Relaxed structures: P63/mmc La(0001) on P63mc ZnO(0001)A

3 cells of La(0001) on 4 of ZnO(0001)A, with [01-10] along [11-20]; the film is strained by −0.5% and −0.5% in the plane and +0.7% along its normal. The learned potential PET-MAD placed the film on the substrate, for up to three pairs of terminations. DFT then relaxed up to 6 Å on each side of the interface, with the rest of the substrate held and the rest of the film rigid, and the same atoms of each slab alone.

The interface (La12O36Zn36), relaxed in r2SCAN+rVV10:
84
Lattice="6.4641 0 0 -3.232 5.5981 0 0 0 48" pbc="T T F"
Zn -1.612 2.805 7.457
O 4.848 1.049 8.29
O -0.094 3.686 8.291
O 3.323 3.683 8.293
O 1.618 0.936 8.373
Zn 1.617 4.669 8.694
Zn 0.112 1.801 9.065
Zn 3.119 1.805 9.064
Zn -1.618 4.797 9.069
O 1.617 4.664 10.769
O -0.005 1.868 11.01
O 3.227 1.868 11.011
O -1.617 4.663 11.012
Zn 1.614 0.933 11.603
Zn 4.846 0.889 11.559
Zn 0.038 3.752 11.561
Zn 3.193 3.752 11.561
O 1.616 0.933 13.545
O 4.848 0.933 13.545
O 0 3.732 13.545
O 3.232 3.732 13.545
Zn 0 1.866 14.171
Zn 3.232 1.866 14.171
Zn -1.616 4.665 14.171
Zn 1.616 4.665 14.171
O 0 1.866 16.146
O 3.232 1.866 16.146
O -1.616 4.665 16.146
O 1.616 4.665 16.146
Zn 1.616 0.933 16.772
Zn 4.848 0.933 16.772
Zn 0 3.732 16.772
Zn 3.232 3.732 16.772
O 1.616 0.933 18.747
O 4.848 0.933 18.747
O 0 3.732 18.747
O 3.232 3.732 18.747
Zn 0 1.866 19.373
Zn 3.232 1.866 19.373
Zn -1.616 4.665 19.373
Zn 1.616 4.665 19.373
O 0 1.866 21.348
O 3.232 1.866 21.348
O -1.616 4.665 21.348
O 1.616 4.665 21.348
Zn 1.616 0.933 21.974
Zn 4.848 0.933 21.974
Zn 0 3.732 21.974
Zn 3.232 3.732 21.974
O 1.616 0.933 23.949
O 4.848 0.933 23.949
O 0 3.732 23.949
O 3.232 3.732 23.949
Zn 0 1.866 24.575
Zn 3.232 1.866 24.575
Zn -1.616 4.665 24.575
Zn 1.616 4.665 24.575
O 3.229 1.855 26.55
O -1.623 4.67 26.55
O 0.008 1.866 26.55
O 1.615 4.663 26.55
Zn 1.616 0.931 27.202
Zn 4.854 0.936 27.154
Zn -0.009 3.733 27.154
Zn 3.233 3.722 27.154
O 4.872 0.965 29.12
O -0.047 3.731 29.12
O 3.251 3.688 29.122
O 1.616 0.93 29.172
Zn 3.257 1.847 29.932
Zn -0.001 1.891 29.932
Zn -1.644 4.649 29.931
La 1.613 4.66 30.386
La 1.598 0.936 32.501
La -1.6 2.781 32.595
La 2.697 2.971 35.039
La -0.388 4.778 35.04
La -0.521 0.941 35.157
La 1.641 0.971 38.064
La -1.591 2.837 38.064
La 1.641 4.704 38.064
La 3.789 0.97 40.837
La 0.557 2.836 40.837
La -2.675 4.702 40.837

The strained slab of P63/mmc La(0001) alone (La12), relaxed in r2SCAN+rVV10:
12
Lattice="6.4641 0 0 -3.232 5.5981 0 0 0 22.4" pbc="T T F"
La 1.628 1.08 6.855
La -1.632 2.968 6.854
La 1.604 4.813 6.855
La -0.501 1.16 9.674
La 2.728 3.022 9.707
La -0.503 4.887 9.709
La 1.585 1.04 12.769
La -1.647 2.906 12.769
La 1.585 4.772 12.769
La 3.733 1.038 15.542
La 0.501 2.904 15.542
La -2.731 4.771 15.542

The interface (La12O36Zn36), relaxed in r2SCAN+rVV10:
84
Lattice="6.4641 0 0 -3.232 5.5981 0 0 0 46.08" pbc="T T F"
O 1.612 0.902 6.654
O -0.032 3.749 6.66
O 3.259 3.75 6.658
Zn 0.236 2.005 7.236
Zn 2.99 2.005 7.232
Zn 1.613 4.393 7.226
Zn -1.618 4.667 7.163
O -0.012 1.861 9.176
O 3.242 1.861 9.172
O -1.617 4.666 9.212
O 1.615 4.678 9.169
Zn 1.615 0.912 9.811
Zn 4.846 0.931 9.814
Zn -0.019 3.743 9.81
Zn 3.249 3.742 9.81
O 1.616 0.933 11.781
O 4.848 0.933 11.781
O 0 3.732 11.781
O 3.232 3.732 11.781
Zn 0 1.866 12.407
Zn 3.232 1.866 12.407
Zn -1.616 4.665 12.407
Zn 1.616 4.665 12.407
O 0 1.866 14.382
O 3.232 1.866 14.382
O -1.616 4.665 14.382
O 1.616 4.665 14.382
Zn 1.616 0.933 15.008
Zn 4.848 0.933 15.008
Zn 0 3.732 15.008
Zn 3.232 3.732 15.008
O 1.616 0.933 16.983
O 4.848 0.933 16.983
O 0 3.732 16.983
O 3.232 3.732 16.983
Zn 0 1.866 17.608
Zn 3.232 1.866 17.608
Zn -1.616 4.665 17.608
Zn 1.616 4.665 17.608
O 0 1.866 19.584
O 3.232 1.866 19.584
O -1.616 4.665 19.584
O 1.616 4.665 19.584
Zn 1.616 0.933 20.209
Zn 4.848 0.933 20.209
Zn 0 3.732 20.209
Zn 3.232 3.732 20.209
O 1.616 0.933 22.185
O 4.848 0.933 22.185
O 0 3.732 22.185
O 3.232 3.732 22.185
Zn 0 1.866 22.81
Zn 3.232 1.866 22.81
Zn -1.616 4.665 22.81
Zn 1.616 4.665 22.81
O 3.239 1.848 24.772
O 0.028 1.854 24.803
O 1.597 4.739 24.756
O -1.632 4.644 24.906
Zn 3.096 3.684 25.345
Zn 1.649 0.981 25.447
Zn 0.09 3.709 25.365
Zn 4.85 0.966 25.49
Zn -1.691 4.506 27.187
O 3.055 3.739 27.337
O 4.867 1.055 27.427
O 0.055 3.776 27.394
O 1.685 0.84 27.494
Zn 0.07 1.908 27.972
Zn 3.316 2.016 28.363
Zn 1.581 4.836 28.352
O 0.401 1.712 29.944
La -1.524 5.421 30.037
La 4.9 1.347 31.108
La 1.733 3.26 31.157
La 2.722 1.456 33.92
La -0.5 3.528 33.885
La 2.92 5.322 33.891
La 4.922 1.462 36.886
La 1.69 3.327 36.886
La -1.542 5.193 36.886
La 0.606 1.46 39.659
La 3.838 3.326 39.659
La 0.606 5.192 39.659
